Relaxed surfaces of LiBiPo2 (R-3m)

Miller indices refer to the conventional cell with roughly a = 4.5 Å, c = 21.9 Å. A slab's termination, or an adsorbate's site, needn't be the most stable one. Unless it was free, the lattice is the bulk crystal's, which may come from another functional.

A (10-14) slab (5 Bi, 5 Li and 10 Po atoms), relaxed in r2SCAN+rVV10:
20
Lattice="4.482 0 0 0 8.8536 0 0 0 27.1977" pbc="T T F"
Po 0 4.519 7.211
Po 0 8.727 7.278
Bi 2.241 2.067 7.449
Li 2.241 6.476 7.463
Li 0 0.083 10.216
Bi 0 4.553 10.339
Po 2.241 6.802 10.414
Po 2.241 2.164 10.464
Po 0 0.171 13.515
Li 2.241 2.269 13.599
Bi 2.241 6.696 13.599
Po 0 4.367 13.683
Po 2.241 2.374 16.734
Po 2.241 6.589 16.784
Bi 0 8.838 16.859
Li 0 4.455 16.981
Bi 2.241 2.471 19.748
Li 2.241 6.915 19.735
Po 0 4.664 19.92
Po 0 0.019 19.986

A (0001) slab (4 Bi, 4 Li and 8 Po atoms), relaxed in r2SCAN+rVV10 with the first 6 atoms held:
16
Lattice="4.482 0 0 0 7.763 0 0 0 28.8268" pbc="T T F"
Po 0 0 12.738
Po 2.241 3.882 12.738
Li 0 2.588 14.413
Li 2.241 6.469 14.413
Po 2.241 1.294 16.089
Po 0 5.175 16.089
Li 0 0.042 8.038
Po 0 2.68 8.865
Po 2.241 6.382 8.865
Bi 2.241 1.299 10.624
Bi 0 5.22 10.975
Bi 2.241 3.836 17.852
Bi 0 7.758 18.203
Po 0 2.675 19.962
Po 2.241 6.377 19.962
Li 2.241 1.252 20.788

A (10-17) slab (12 Bi, 12 Li and 24 Po atoms), relaxed in r2SCAN+rVV10:
48
Lattice="8.964 0 0 -2.241 11.5598 0 0 0 28.9322" pbc="T T F"
Po 0.067 9.446 7.697
Po 4.421 9.459 7.698
Li 6.733 11.039 7.762
Bi 6.73 7.443 8.459
Bi 2.252 7.108 8.647
Po -0.001 4.985 8.739
Po 4.487 4.984 8.858
Li 2.218 3.345 9.693
Li 6.766 3.334 9.899
Po 4.495 0.995 10.049
Po 0.001 1.063 10.115
Bi 0.025 10.372 10.737
Bi 4.466 10.383 10.71
Po 6.739 8.075 11.419
Li -0.044 5.847 11.525
Po 2.234 8.111 11.512
Li 4.525 5.862 11.648
Po 2.224 4.013 12.604
Po 6.752 4.013 12.679
Bi 4.503 1.777 13.096
Bi -0.014 1.769 13.316
Po 0.034 11.126 13.923
Po 4.458 11.126 13.941
Li 6.749 9.169 14.357
Li 2.215 9.078 14.575
Po -0.034 7.12 15.009
Po 4.506 7.121 14.991
Bi 2.255 4.918 15.616
Bi 6.702 4.91 15.836
Po 0.017 2.673 16.328
Po 4.453 2.673 16.253
Li 6.68 0.825 17.285
Li 2.285 0.84 17.407
Po 6.73 10.136 17.42
Po 2.225 10.171 17.513
Bi -0.025 7.874 18.195
Bi 4.498 7.863 18.222
Po 2.24 5.624 18.817
Po 6.71 5.692 18.883
Li 4.439 3.352 19.033
Li 0.023 3.342 19.239
Po 6.718 1.703 20.074
Po 2.242 1.702 20.194
Bi 6.712 11.138 20.286
Bi 2.234 10.804 20.473
Li 2.231 7.207 21.17
Po -0.067 8.801 21.235
Po 4.543 8.787 21.234

A (21-34) slab (8 Bi, 8 Li and 16 Po atoms), relaxed in r2SCAN+rVV10 with the first 16 atoms held:
32
Lattice="7.6353 0 0 2.631 11.5627 0 0 0 24.4319" pbc="T T F"
Po 2.453 1.179 10.124
Li 1.315 4.044 10.093
Po 7.813 6.909 10.061
Bi 6.449 9.825 10.093
Bi 5.133 2.307 11.508
Po 3.769 5.223 11.54
Li 2.631 8.088 11.508
Po 9.128 10.953 11.477
Li 1.315 0.569 12.924
Po 7.813 3.434 12.892
Bi 6.449 6.351 12.924
Po 5.084 9.267 12.955
Li 2.631 4.613 14.339
Po 9.128 7.478 14.308
Bi 7.764 10.395 14.339
Po 3.769 1.748 14.371
Po 7.594 10.332 7.211
Po 2.31 4.683 7.406
Bi 3.893 1.705 7.524
Li 9.122 7.605 7.526
Po 6.446 2.87 8.546
Bi 4.758 5.886 8.742
Li 9.728 11.48 8.667
Po 3.75 8.756 8.826
Po 2.828 11.464 15.605
Bi 6.824 2.772 15.69
Li 4.484 8.74 15.765
Po 5.136 5.788 15.886
Li 2.46 1.053 16.905
Bi 7.689 6.952 16.908
Po 1.636 3.974 17.025
Po 6.619 9.888 17.221
